Relaxed structures from a DFT study of the Al vacancy at the threading edge (a-type) dislocation in AlN (P63mc)

They can include metastable forms and reference structures, such as a clean host or a free molecule. Learned potentials proposed many of the starting structures, and made any amorphous part.

The defect in the perfect supercell (Al335N336, charge +1), relaxed in r2SCAN:
671
Lattice="17.088 -18.8346 0 20.1949 18.8346 0 0 0 9.9566" pbc="T T T"
Al 15.478 -14.321 0.015
Al 18.699 -14.318 0.015
Al 1.55 -0.961 0.013
Al 35.731 -0.963 0.015
Al 3.161 1.829 0.013
Al 34.122 1.827 0.015
N 15.524 -14.343 1.898
N 18.651 -14.343 1.897
N 21.752 -14.347 1.885
N 10.871 -11.658 1.884
N 13.976 -11.655 1.885
N 17.088 -11.659 1.885
N 20.2 -11.655 1.884
N 23.305 -11.657 1.883
N 9.319 -8.968 1.882
N 12.425 -8.967 1.883
N 15.534 -8.968 1.884
N 18.642 -8.968 1.883
N 21.751 -8.966 1.882
N 24.857 -8.967 1.881
N 7.766 -6.278 1.882
N 10.873 -6.277 1.882
N 13.98 -6.278 1.882
N 17.088 -6.278 1.882
N 20.195 -6.278 1.881
N 23.303 -6.277 1.881
N 26.409 -6.277 1.881
N 29.516 -6.279 1.881
N 6.213 -3.588 1.883
N 9.32 -3.587 1.882
N 12.427 -3.587 1.881
N 15.534 -3.587 1.881
N 18.641 -3.587 1.881
N 21.748 -3.587 1.881
N 24.855 -3.587 1.881
N 27.962 -3.587 1.882
N 31.069 -3.588 1.883
N 1.553 -0.908 1.895
N 4.659 -0.896 1.884
N 7.767 -0.896 1.883
N 10.874 -0.897 1.881
N 13.981 -0.897 1.88
N 17.088 -0.897 1.88
N 20.195 -0.897 1.88
N 23.301 -0.897 1.881
N 26.408 -0.897 1.881
N 29.515 -0.896 1.883
N 32.622 -0.897 1.885
N 35.728 -0.909 1.897
N 3.116 1.8 1.895
N 6.219 1.796 1.883
N 9.323 1.795 1.882
N 12.429 1.794 1.881
N 15.535 1.793 1.88
N 18.641 1.793 1.88
N 21.748 1.793 1.88
N 24.854 1.794 1.881
N 27.959 1.794 1.882
N 31.063 1.796 1.885
N 34.164 1.799 1.898
N 7.77 4.486 1.883
N 10.876 4.485 1.881
N 13.982 4.484 1.88
N 17.088 4.484 1.88
N 20.195 4.484 1.88
N 23.301 4.484 1.881
N 26.407 4.485 1.882
N 29.512 4.486 1.884
N 32.618 4.487 1.886
N 9.323 7.176 1.881
N 12.429 7.175 1.881
N 15.535 7.174 1.88
N 18.641 7.174 1.881
N 21.748 7.174 1.881
N 24.854 7.174 1.881
N 27.96 7.176 1.882
N 10.875 9.866 1.881
N 13.981 9.864 1.881
N 17.088 9.864 1.881
N 20.195 9.863 1.881
N 23.301 9.864 1.882
N 26.408 9.865 1.882
N 15.534 12.553 1.882
N 18.641 12.553 1.883
N 21.748 12.553 1.883
N 24.855 12.554 1.882
N 17.086 15.241 1.884
N 20.194 15.242 1.885
N 23.302 15.242 1.884
N 17.084 -17.038 2.138
Al 13.966 -15.239 2.49
Al 17.087 -15.186 2.49
Al 20.209 -15.238 2.488
Al 12.42 -12.549 2.476
Al 15.528 -12.535 2.48
Al 18.648 -12.534 2.479
Al 21.756 -12.549 2.475
Al 10.871 -9.862 2.473
Al 13.977 -9.856 2.474
Al 17.088 -9.857 2.474
Al 20.199 -9.856 2.474
Al 23.306 -9.861 2.472
Al 26.411 -9.864 2.471
Al 9.32 -7.174 2.471
Al 12.426 -7.171 2.472
Al 15.534 -7.17 2.472
Al 18.642 -7.17 2.471
Al 21.75 -7.17 2.471
Al 24.856 -7.173 2.471
Al 27.961 -7.176 2.471
Al 4.665 -4.492 2.474
Al 7.77 -4.486 2.472
Al 10.875 -4.483 2.471
Al 13.982 -4.482 2.47
Al 17.088 -4.482 2.47
Al 20.195 -4.482 2.47
Al 23.301 -4.482 2.47
Al 26.407 -4.484 2.471
Al 29.512 -4.487 2.472
Al 3.121 -1.809 2.478
Al 6.22 -1.797 2.473
Al 9.324 -1.794 2.471
Al 12.43 -1.793 2.47
Al 15.535 -1.793 2.47
Al 18.641 -1.793 2.47
Al 21.747 -1.793 2.47
Al 24.853 -1.794 2.47
Al 27.958 -1.795 2.472
Al 31.061 -1.798 2.474
Al 34.16 -1.811 2.479
Al 1.603 0.868 2.488
Al 4.681 0.893 2.478
Al 7.777 0.896 2.473
Al 10.879 0.897 2.471
Al 13.983 0.897 2.47
Al 17.088 0.897 2.469
Al 20.194 0.897 2.469
Al 23.299 0.896 2.47
Al 26.403 0.896 2.471
Al 29.505 0.895 2.474
Al 32.6 0.892 2.48
Al 35.676 0.867 2.49
Al 6.224 3.591 2.475
Al 9.327 3.589 2.472
Al 12.431 3.587 2.47
Al 15.536 3.587 2.47
Al 18.641 3.586 2.469
Al 21.747 3.586 2.47
Al 24.852 3.587 2.471
Al 27.956 3.588 2.472
Al 31.059 3.591 2.476
Al 7.773 6.282 2.472
Al 10.877 6.279 2.471
Al 13.982 6.277 2.47
Al 17.088 6.276 2.47
Al 20.194 6.276 2.47
Al 23.3 6.276 2.47
Al 26.405 6.278 2.471
Al 29.51 6.281 2.473
Al 12.428 8.968 2.47
Al 15.534 8.966 2.47
Al 18.641 8.965 2.471
Al 21.748 8.965 2.471
Al 24.854 8.966 2.471
Al 27.96 8.969 2.472
Al 13.978 11.655 2.471
Al 17.086 11.653 2.472
Al 20.194 11.652 2.472
Al 23.303 11.654 2.472
Al 26.41 11.657 2.472
Al 15.528 14.342 2.474
Al 18.639 14.339 2.475
Al 21.75 14.34 2.475
Al 20.194 17.024 2.488
N 13.975 -15.244 4.38
N 17.088 -15.238 4.391
N 20.201 -15.243 4.378
N 12.426 -12.554 4.375
N 15.533 -12.55 4.375
N 21.75 -12.554 4.374
N 18.643 -12.55 4.375
N 10.873 -9.864 4.372
N 13.98 -9.863 4.373
N 17.088 -9.864 4.373
N 20.196 -9.863 4.373
N 23.303 -9.864 4.371
N 26.409 -9.865 4.37
N 9.32 -7.174 4.371
N 12.427 -7.173 4.371
N 15.534 -7.174 4.371
N 18.641 -7.174 4.371
N 21.749 -7.173 4.371
N 24.855 -7.174 4.37
N 27.962 -7.175 4.37
N 4.661 -4.486 4.373
N 7.767 -4.484 4.371
N 10.874 -4.484 4.37
N 13.981 -4.484 4.37
N 17.088 -4.484 4.37
N 20.195 -4.484 4.37
N 23.302 -4.484 4.37
N 26.408 -4.484 4.37
N 29.515 -4.485 4.371
N 3.11 -1.798 4.373
N 6.214 -1.794 4.373
N 9.321 -1.794 4.371
N 12.428 -1.794 4.37
N 15.534 -1.794 4.369
N 18.641 -1.794 4.369
N 21.748 -1.794 4.369
N 24.855 -1.794 4.37
N 27.961 -1.794 4.371
N 31.068 -1.795 4.373
N 34.171 -1.798 4.375
N 1.559 0.894 4.389
N 4.665 0.896 4.373
N 7.769 0.897 4.372
N 10.875 0.897 4.37
N 13.982 0.897 4.369
N 17.088 0.897 4.369
N 20.194 0.896 4.369
N 23.301 0.897 4.37
N 26.407 0.897 4.371
N 29.513 0.897 4.373
N 32.616 0.895 4.375
N 35.721 0.892 4.391
N 6.216 3.588 4.374
N 9.322 3.588 4.371
N 12.428 3.587 4.37
N 15.535 3.587 4.369
N 18.641 3.587 4.369
N 21.748 3.587 4.369
N 24.854 3.587 4.37
N 27.96 3.587 4.372
N 31.066 3.588 4.375
N 7.769 6.279 4.372
N 10.875 6.278 4.37
N 13.981 6.277 4.37
N 17.088 6.277 4.369
N 20.195 6.277 4.37
N 23.301 6.278 4.37
N 26.408 6.278 4.371
N 29.514 6.279 4.373
N 12.427 8.968 4.37
N 15.534 8.968 4.37
N 18.641 8.967 4.37
N 21.748 8.968 4.37
N 24.855 8.968 4.371
N 27.962 8.969 4.371
N 13.98 11.658 4.371
N 17.087 11.658 4.371
N 20.195 11.658 4.372
N 23.302 11.658 4.372
N 26.409 11.659 4.371
N 15.532 14.348 4.373
N 18.64 14.347 4.374
N 21.749 14.348 4.374
N 20.194 17.034 4.378
Al 17.087 -17.04 4.953
Al 15.519 -14.336 4.963
Al 18.657 -14.336 4.962
Al 21.761 -14.342 4.966
Al 10.868 -11.655 4.963
Al 13.975 -11.651 4.965
Al 17.088 -11.651 4.966
Al 20.202 -11.65 4.964
Al 23.308 -11.654 4.962
Al 9.318 -8.967 4.961
Al 12.425 -8.964 4.962
Al 15.534 -8.963 4.962
Al 18.643 -8.963 4.962
Al 21.752 -8.963 4.961
Al 24.858 -8.966 4.96
Al 7.767 -6.279 4.96
Al 10.874 -6.276 4.96
Al 13.981 -6.275 4.96
Al 17.088 -6.275 4.96
Al 20.196 -6.275 4.96
Al 23.303 -6.276 4.96
Al 26.409 -6.278 4.96
Al 29.514 -6.28 4.96
Al 6.217 -3.59 4.962
Al 9.322 -3.587 4.96
Al 12.429 -3.586 4.96
Al 15.535 -3.586 4.959
Al 18.641 -3.586 4.959
Al 21.748 -3.586 4.959
Al 24.854 -3.587 4.96
Al 27.96 -3.588 4.96
Al 31.065 -3.591 4.962
Al 1.556 -0.917 4.96
Al 4.667 -0.9 4.965
Al 7.772 -0.898 4.961
Al 10.877 -0.897 4.96
Al 13.982 -0.896 4.959
Al 17.088 -0.896 4.959
Al 20.194 -0.896 4.959
Al 23.3 -0.897 4.959
Al 26.405 -0.897 4.96
Al 29.51 -0.899 4.962
Al 32.615 -0.901 4.966
Al 35.725 -0.917 4.962
Al 3.126 1.801 4.96
Al 6.224 1.796 4.963
Al 9.327 1.795 4.961
Al 12.431 1.794 4.959
Al 15.536 1.794 4.959
Al 18.641 1.793 4.958
Al 21.747 1.793 4.959
Al 24.852 1.793 4.96
Al 27.956 1.794 4.961
Al 31.058 1.795 4.965
Al 34.156 1.8 4.963
Al 7.775 4.487 4.962
Al 10.878 4.485 4.96
Al 13.983 4.484 4.959
Al 17.088 4.483 4.959
Al 20.194 4.483 4.959
Al 23.299 4.483 4.959
Al 26.404 4.484 4.96
Al 29.508 4.487 4.963
Al 32.61 4.491 4.968
Al 9.325 7.177 4.96
Al 12.429 7.175 4.959
Al 15.535 7.173 4.959
Al 18.641 7.172 4.959
Al 21.747 7.172 4.959
Al 24.853 7.174 4.96
Al 27.958 7.176 4.961
Al 10.875 9.866 4.96
Al 13.981 9.863 4.96
Al 17.087 9.861 4.96
Al 20.194 9.86 4.96
Al 23.301 9.862 4.96
Al 26.407 9.864 4.96
Al 18.64 12.548 4.962
Al 21.749 12.548 4.962
Al 15.532 12.55 4.961
Al 24.856 12.552 4.961
Al 17.083 15.237 4.964
Al 20.194 15.233 4.967
Al 23.305 15.238 4.964
N 17.088 -17.041 6.878
N 15.527 -14.348 6.856
N 18.65 -14.347 6.855
N 21.753 -14.347 6.866
N 10.871 -11.658 6.862
N 13.979 -11.658 6.864
N 17.088 -11.661 6.866
N 20.198 -11.657 6.863
N 23.305 -11.657 6.861
N 9.319 -8.968 6.861
N 12.426 -8.967 6.861
N 15.534 -8.969 6.862
N 18.641 -8.969 6.862
N 21.75 -8.967 6.861
N 24.857 -8.967 6.86
N 7.766 -6.278 6.86
N 10.873 -6.277 6.86
N 13.981 -6.278 6.86
N 17.088 -6.278 6.86
N 20.195 -6.278 6.86
N 23.303 -6.277 6.859
N 26.409 -6.277 6.859
N 29.516 -6.278 6.86
N 6.213 -3.587 6.861
N 9.32 -3.587 6.86
N 12.427 -3.587 6.859
N 15.534 -3.587 6.859
N 18.641 -3.587 6.859
N 21.748 -3.587 6.859
N 24.855 -3.587 6.859
N 27.962 -3.587 6.86
N 31.069 -3.588 6.862
N 1.551 -0.906 6.853
N 4.658 -0.895 6.865
N 7.767 -0.896 6.861
N 10.874 -0.897 6.86
N 13.981 -0.897 6.859
N 17.088 -0.897 6.858
N 20.195 -0.897 6.858
N 23.302 -0.897 6.859
N 26.408 -0.897 6.86
N 29.516 -0.897 6.862
N 32.624 -0.896 6.866
N 35.731 -0.906 6.855
N 3.114 1.8 6.853
N 6.216 1.795 6.863
N 9.322 1.794 6.86
N 12.428 1.794 6.859
N 15.535 1.793 6.858
N 18.641 1.793 6.858
N 21.748 1.793 6.858
N 24.854 1.794 6.859
N 27.96 1.794 6.861
N 31.066 1.795 6.864
N 34.17 1.799 6.856
N 7.77 4.486 6.861
N 10.876 4.485 6.859
N 13.982 4.484 6.859
N 17.088 4.484 6.858
N 20.195 4.484 6.858
N 23.301 4.484 6.859
N 26.407 4.484 6.86
N 29.513 4.486 6.862
N 32.619 4.487 6.867
N 9.323 7.176 6.86
N 12.429 7.175 6.859
N 15.535 7.174 6.859
N 18.641 7.174 6.859
N 21.748 7.174 6.859
N 24.854 7.174 6.86
N 27.96 7.176 6.861
N 10.875 9.866 6.859
N 13.981 9.865 6.859
N 17.088 9.864 6.86
N 20.195 9.863 6.86
N 23.301 9.864 6.86
N 26.408 9.865 6.86
N 15.534 12.554 6.861
N 18.641 12.553 6.861
N 21.748 12.553 6.861
N 24.855 12.555 6.861
N 17.087 15.244 6.863
N 20.194 15.242 6.866
N 23.301 15.244 6.863
Al 13.973 -15.242 7.45
Al 17.089 -15.24 7.405
Al 20.204 -15.241 7.448
Al 18.646 -12.548 7.45
Al 20.198 -9.858 7.45
Al 23.305 -9.861 7.45
Al 26.411 -9.864 7.449
Al 9.32 -7.174 7.449
Al 12.427 -7.171 7.449
Al 15.534 -7.171 7.45
Al 18.642 -7.171 7.449
Al 21.75 -7.171 7.449
Al 24.856 -7.173 7.449
Al 27.962 -7.175 7.449
Al 4.664 -4.489 7.449
Al 7.769 -4.485 7.45
Al 10.875 -4.483 7.449
Al 13.982 -4.482 7.449
Al 17.088 -4.482 7.449
Al 20.195 -4.482 7.448
Al 23.301 -4.483 7.448
Al 26.407 -4.484 7.449
Al 29.512 -4.487 7.45
Al 3.11 -1.801 7.448
Al 9.324 -1.794 7.449
Al 12.429 -1.793 7.448
Al 15.535 -1.793 7.448
Al 18.641 -1.793 7.448
Al 21.747 -1.793 7.448
Al 24.853 -1.794 7.449
Al 27.958 -1.795 7.45
Al 34.171 -1.802 7.45
Al 1.561 0.893 7.402
Al 4.668 0.897 7.448
Al 7.774 0.896 7.449
Al 10.878 0.897 7.449
Al 13.983 0.897 7.448
Al 17.088 0.897 7.448
Al 20.194 0.897 7.448
Al 23.299 0.897 7.448
Al 26.404 0.896 7.449
Al 35.723 0.892 7.406
Al 9.327 3.588 7.449
Al 12.431 3.587 7.448
Al 15.536 3.587 7.448
Al 18.641 3.586 7.448
Al 21.747 3.586 7.448
Al 24.852 3.587 7.449
Al 7.773 6.282 7.45
Al 10.877 6.279 7.449
Al 13.982 6.277 7.448
Al 17.088 6.276 7.448
Al 20.194 6.276 7.448
Al 23.3 6.276 7.449
Al 26.406 6.278 7.449
Al 12.428 8.968 7.449
Al 15.534 8.966 7.449
Al 18.641 8.965 7.449
Al 21.748 8.965 7.449
Al 24.854 8.967 7.449
Al 27.96 8.969 7.45
Al 13.979 11.656 7.449
Al 17.086 11.654 7.45
Al 20.194 11.653 7.45
Al 23.303 11.654 7.45
Al 26.41 11.657 7.449
Al 15.53 14.344 7.45
Al 20.195 17.03 7.448
Al 12.421 -12.55 7.452
Al 15.531 -12.549 7.45
Al 21.755 -12.549 7.451
Al 10.871 -9.862 7.45
Al 13.979 -9.859 7.45
Al 17.088 -9.859 7.452
Al 6.218 -1.796 7.451
Al 31.064 -1.797 7.452
Al 29.508 0.895 7.45
Al 32.614 0.896 7.45
Al 6.223 3.59 7.451
Al 27.956 3.588 7.45
Al 31.06 3.589 7.452
Al 29.511 6.28 7.451
Al 18.638 14.341 7.451
Al 21.75 14.341 7.451
N 17.09 -15.007 9.287
N 20.197 -9.86 9.35
N 23.303 -9.863 9.35
N 26.409 -9.865 9.349
N 9.32 -7.174 9.349
N 12.427 -7.173 9.349
N 15.534 -7.174 9.35
N 18.641 -7.173 9.349
N 21.749 -7.172 9.349
N 24.855 -7.174 9.348
N 27.962 -7.175 9.349
N 4.664 -4.488 9.35
N 7.768 -4.484 9.349
N 10.874 -4.484 9.349
N 13.981 -4.484 9.348
N 17.088 -4.484 9.348
N 20.195 -4.484 9.348
N 23.302 -4.483 9.348
N 26.408 -4.484 9.349
N 29.514 -4.485 9.35
N 9.321 -1.794 9.349
N 12.428 -1.794 9.348
N 15.535 -1.794 9.348
N 18.641 -1.794 9.348
N 21.748 -1.794 9.348
N 24.854 -1.794 9.348
N 27.961 -1.794 9.35
N 1.762 0.776 9.281
N 35.522 0.775 9.287
N 7.772 0.896 9.349
N 10.876 0.896 9.348
N 13.982 0.897 9.348
N 17.088 0.897 9.347
N 20.194 0.896 9.347
N 23.301 0.896 9.348
N 26.406 0.896 9.349
N 9.324 3.587 9.349
N 12.429 3.587 9.348
N 15.535 3.587 9.347
N 18.641 3.587 9.347
N 21.748 3.587 9.348
N 24.854 3.587 9.348
N 7.77 6.28 9.35
N 10.875 6.278 9.348
N 13.981 6.277 9.348
N 17.088 6.277 9.348
N 20.194 6.277 9.348
N 23.301 6.277 9.348
N 26.408 6.278 9.349
N 12.427 8.968 9.348
N 15.534 8.967 9.348
N 18.641 8.967 9.348
N 21.748 8.967 9.349
N 24.855 8.968 9.349
N 27.962 8.969 9.349
N 13.979 11.657 9.349
N 17.086 11.656 9.35
N 20.195 11.656 9.35
N 23.303 11.657 9.35
N 26.41 11.658 9.349
N 15.53 14.346 9.35
N 13.97 -15.241 9.356
N 20.207 -15.239 9.355
N 12.424 -12.552 9.353
N 21.753 -12.551 9.352
N 15.528 -12.546 9.353
N 18.649 -12.545 9.353
N 10.873 -9.863 9.35
N 13.98 -9.861 9.35
N 17.088 -9.864 9.352
N 3.112 -1.805 9.351
N 6.214 -1.794 9.351
N 31.068 -1.795 9.352
N 34.17 -1.807 9.353
N 4.673 0.899 9.351
N 29.51 0.895 9.35
N 32.61 0.898 9.353
N 6.22 3.589 9.351
N 27.959 3.587 9.35
N 31.063 3.589 9.353
N 29.513 6.279 9.351
N 18.639 14.343 9.352
N 21.75 14.344 9.352
N 20.194 17.027 9.355
Al 21.771 -14.337 9.942
Al 10.865 -11.653 9.941
Al 17.088 -11.651 9.943
Al 23.311 -11.652 9.94
Al 13.967 -11.644 9.943
Al 20.21 -11.643 9.942
Al 9.318 -8.966 9.939
Al 12.423 -8.962 9.94
Al 15.534 -8.962 9.94
Al 18.643 -8.962 9.94
Al 21.753 -8.961 9.939
Al 24.859 -8.965 9.938
Al 7.768 -6.279 9.939
Al 10.873 -6.276 9.938
Al 13.981 -6.275 9.938
Al 17.088 -6.274 9.938
Al 20.196 -6.274 9.938
Al 23.303 -6.275 9.938
Al 26.409 -6.277 9.938
Al 29.514 -6.28 9.938
Al 6.217 -3.59 9.94
Al 9.323 -3.588 9.938
Al 12.429 -3.586 9.938
Al 15.535 -3.586 9.937
Al 18.642 -3.585 9.937
Al 21.748 -3.586 9.937
Al 24.854 -3.587 9.938
Al 27.959 -3.589 9.939
Al 31.064 -3.592 9.94
Al 4.667 -0.9 9.941
Al 7.772 -0.898 9.939
Al 10.877 -0.897 9.938
Al 13.983 -0.896 9.937
Al 17.088 -0.896 9.937
Al 20.194 -0.896 9.937
Al 23.3 -0.897 9.937
Al 26.405 -0.897 9.938
Al 29.51 -0.899 9.94
Al 32.615 -0.902 9.943
Al 6.235 1.799 9.942
Al 9.329 1.795 9.939
Al 12.431 1.794 9.937
Al 15.536 1.794 9.937
Al 18.641 1.793 9.937
Al 21.747 1.793 9.937
Al 24.851 1.793 9.938
Al 27.953 1.794 9.939
Al 31.048 1.798 9.943
Al 7.778 4.489 9.94
Al 10.879 4.485 9.938
Al 13.983 4.484 9.937
Al 17.088 4.483 9.937
Al 20.194 4.483 9.937
Al 23.299 4.483 9.938
Al 26.403 4.485 9.939
Al 29.505 4.488 9.941
Al 32.6 4.497 9.944
Al 9.326 7.178 9.938
Al 12.43 7.175 9.938
Al 15.535 7.173 9.937
Al 18.641 7.172 9.937
Al 21.747 7.172 9.938
Al 24.853 7.173 9.938
Al 27.957 7.176 9.939
Al 10.875 9.866 9.938
Al 13.98 9.863 9.938
Al 17.087 9.86 9.938
Al 20.194 9.859 9.938
Al 23.301 9.861 9.939
Al 26.408 9.864 9.939
Al 15.531 12.548 9.939
Al 18.639 12.544 9.94
Al 21.749 12.545 9.94
Al 24.857 12.549 9.939
Al 17.081 15.226 9.942
Al 20.194 15.221 9.942
Al 23.307 15.227 9.942
